Relaxed surfaces of Ag5Ba2YS6 (C2/m)

Miller indices refer to the conventional cell with roughly a = 14.1 Å, b = 4.2 Å, c = 11.3 Å, beta = 95.0°. A slab's termination, or an adsorbate's site, needn't be the most stable one. Unless it was free, the lattice is the bulk crystal's, which may come from another functional.

A (31-1) slab (20 Ag, 8 Ba, 24 S and 4 Y atoms), relaxed in r2SCAN:
56
Lattice="9.3799 0 0 -3.5434 11.4393 0 0 0 27.1942" pbc="T T F"
S 4.093 10.151 7.85
S 6.685 3.17 8.721
Ag 9.256 0.115 8.862
Ag -0.259 2.885 8.915
Ba 3.665 3.592 8.929
S 0.852 5.138 9.002
S -0.96 8.284 8.995
Ag 5.883 8.751 9.024
Ag 6.518 0.631 9.116
Ba 2.204 8.106 9.164
Y 7.591 5.765 9.3
S 4.879 6.37 9.37
Ag -1.079 10.652 9.423
S 1.598 1.431 9.979
S 1.406 10.753 10.873
Ag 6.639 3.34 11.312
Ag 0.181 0.143 11.854
S 7.528 5.747 11.944
Ag 6.588 0.63 12.031
S 4.125 3.682 11.998
Ba 0.997 4.003 12.018
Y 4.793 6.433 12.101
S 5.555 9.067 12.081
Ag 3.663 1.151 12.228
Ba -0.673 8.741 12.243
S 2.076 6.998 12.3
Ag 3.067 9.349 12.639
S 8.181 2.01 13.166
S -1.357 11.417 14.028
Ag 3.756 4.079 14.555
S 4.747 6.429 14.894
Ag 6.704 0.838 14.966
Ba 7.497 4.686 14.951
S 1.269 4.36 15.114
Y 2.031 6.995 15.093
Ag 3.779 1.359 15.163
S -0.705 7.681 15.25
Ba 5.827 9.425 15.176
S 2.699 9.746 15.196
Ag 0.806 1.845 15.34
Ag 0.184 10.088 15.882
S 5.418 2.675 16.321
S 8.769 0.557 17.215
Ag 7.903 2.775 17.771
S 1.944 7.057 17.824
Y -0.767 7.662 17.895
Ba 4.62 5.321 18.03
Ag 3.849 1.357 18.078
Ag 0.94 4.676 18.17
S 7.783 5.144 18.199
S 5.971 8.289 18.192
Ag 1.111 1.873 18.332
Ba 3.159 9.835 18.265
Ag -2.297 10.543 18.279
S 0.139 10.258 18.473
S 2.731 3.276 19.344

A (10-1) slab (15 Ag, 6 Ba, 18 S and 3 Y atoms), relaxed in r2SCAN:
42
Lattice="4.1826 0 0 0 17.1004 0 0 0 29.7746" pbc="T T F"
Ag 0 1.989 8.263
S 0 4.42 8.884
S 2.091 0.891 9.005
Ag 0 13.225 9.04
S 2.091 14.101 9.741
Ba 0 7.174 10.181
Y 2.091 3.333 10.282
Ag 2.091 11.738 10.296
S 2.091 9.426 10.727
Ba 0 16.496 10.749
S 2.091 5.726 11.846
S 0 2.255 11.96
Ag 0 10.533 11.992
Ag 2.091 13.653 12.417
Ag 0 4.635 12.832
Ag 2.091 7.908 13.196
S 2.091 16.087 13.295
S 0 12.644 13.522
S 0 8.901 14.318
Ba 2.091 1.991 14.41
Ag 0 6.545 14.887
Y 0 15.096 14.887
Ba 2.091 11.099 15.365
S 0 4.19 15.457
S 0 0.447 16.253
S 2.091 14.104 16.479
Ag 2.091 5.183 16.579
Ag 0 8.456 16.942
Ag 2.091 16.538 17.358
Ag 0 2.558 17.783
S 0 10.836 17.815
S 2.091 7.364 17.928
S 2.091 3.664 19.047
Ba 0 13.695 19.026
Ag 2.091 1.353 19.479
Y 2.091 9.758 19.493
Ba 0 5.917 19.594
S 2.091 16.09 20.033
Ag 0 16.966 20.735
S 2.091 12.2 20.769
S 0 8.67 20.89
Ag 0 11.102 21.512

A (001) slab (10 Ag, 4 Ba, 12 S and 2 Y atoms), relaxed in r2SCAN with the first 10 atoms held:
28
Lattice="7.2798 0 0 2.4031 8.0126 0 0 0 25.2841" pbc="T T F"
Ag 1.209 4.004 11.842
Ag 2.41 8.01 11.842
S 6.457 2.43 12.013
S 7.659 6.436 12.013
Ba 3.607 1.101 12.338
Ba 4.809 5.108 12.338
S 2.441 3.635 14.084
S 3.643 7.641 14.084
Y 7.4 2.147 14.613
Y 8.602 6.154 14.613
S 5.618 0.846 7.492
S 6.775 4.279 7.541
Ag 7.614 6.509 7.641
Ag 0.092 0.132 8.912
Ag 3.648 0.617 8.876
Ag 1.359 3.888 8.949
Ag 5.22 5.552 8.886
Ag 5.8 2.682 9.36
S 4.365 7.43 10.225
S 3.246 3.387 10.321
S 5.075 0.664 15.371
S 6.274 4.665 15.369
Ba 3.836 3.217 16.698
Ba 5.041 7.221 16.7
Ag 6.64 0.185 17.232
Ag 7.847 4.203 17.228
S 1.194 1.824 17.369
S 2.404 5.83 17.401

A (20-1) slab (20 Ag, 8 Ba, 24 S and 4 Y atoms), relaxed in r2SCAN with the first 22 atoms held:
56
Lattice="8.3652 0 0 2.0913 12.6708 0 0 0 28.1012" pbc="T T F"
Ag 2.091 9.936 12.022
Ag 6.274 9.936 12.022
Ag 4.183 6.897 12.73
Ag 8.365 6.897 12.73
S 4.183 11.373 12.718
S 8.365 11.373 12.718
Ba 4.183 1.116 12.843
Ba 8.365 1.116 12.843
S 4.183 4.314 12.809
S 8.365 4.314 12.809
Ag 4.183 9.386 14.051
Ag 8.365 9.386 14.051
S 2.091 1.787 15.293
S 6.274 1.787 15.293
Ba 2.091 4.985 15.258
Ba 6.274 4.985 15.258
S 4.183 7.399 15.383
S 8.365 7.399 15.383
Ag 4.183 11.874 15.371
Ag 8.365 11.874 15.371
Ag 2.091 8.835 16.079
Ag 6.274 8.835 16.079
S 1.978 10.499 9.04
S 6.395 10.509 9.008
S 4.181 5.24 9.179
S 8.372 5.158 9.169
Ag 4.265 2.784 9.349
Ba 8.361 8.266 9.278
Ag 8.277 2.711 9.386
Ba 4.191 8.449 9.363
Ag 2.832 12.625 9.549
Ag 5.583 12.651 9.526
Ag 8.377 12.019 9.779
S 2.107 1.839 10.397
S 6.252 1.847 10.533
Y 2.098 4.81 10.883
Y 6.271 4.764 10.902
S 2.089 7.46 11.399
S 6.278 7.459 11.403
S 2.094 11.311 16.702
S 6.27 11.312 16.698
Y 4.186 1.336 17.199
Y 8.358 1.291 17.218
S 4.204 4.254 17.569
S 8.349 4.261 17.704
Ag 4.171 6.752 18.323
Ag 1.35 6.146 18.552
Ag 6.965 6.12 18.575
Ag 2.179 3.389 18.716
Ba 8.357 10.322 18.738
Ag 6.191 3.317 18.752
Ba 4.187 10.506 18.823
S 2.085 0.942 18.932
S 6.275 0.861 18.922
S 2.205 8.272 19.061
S 6.153 8.262 19.093
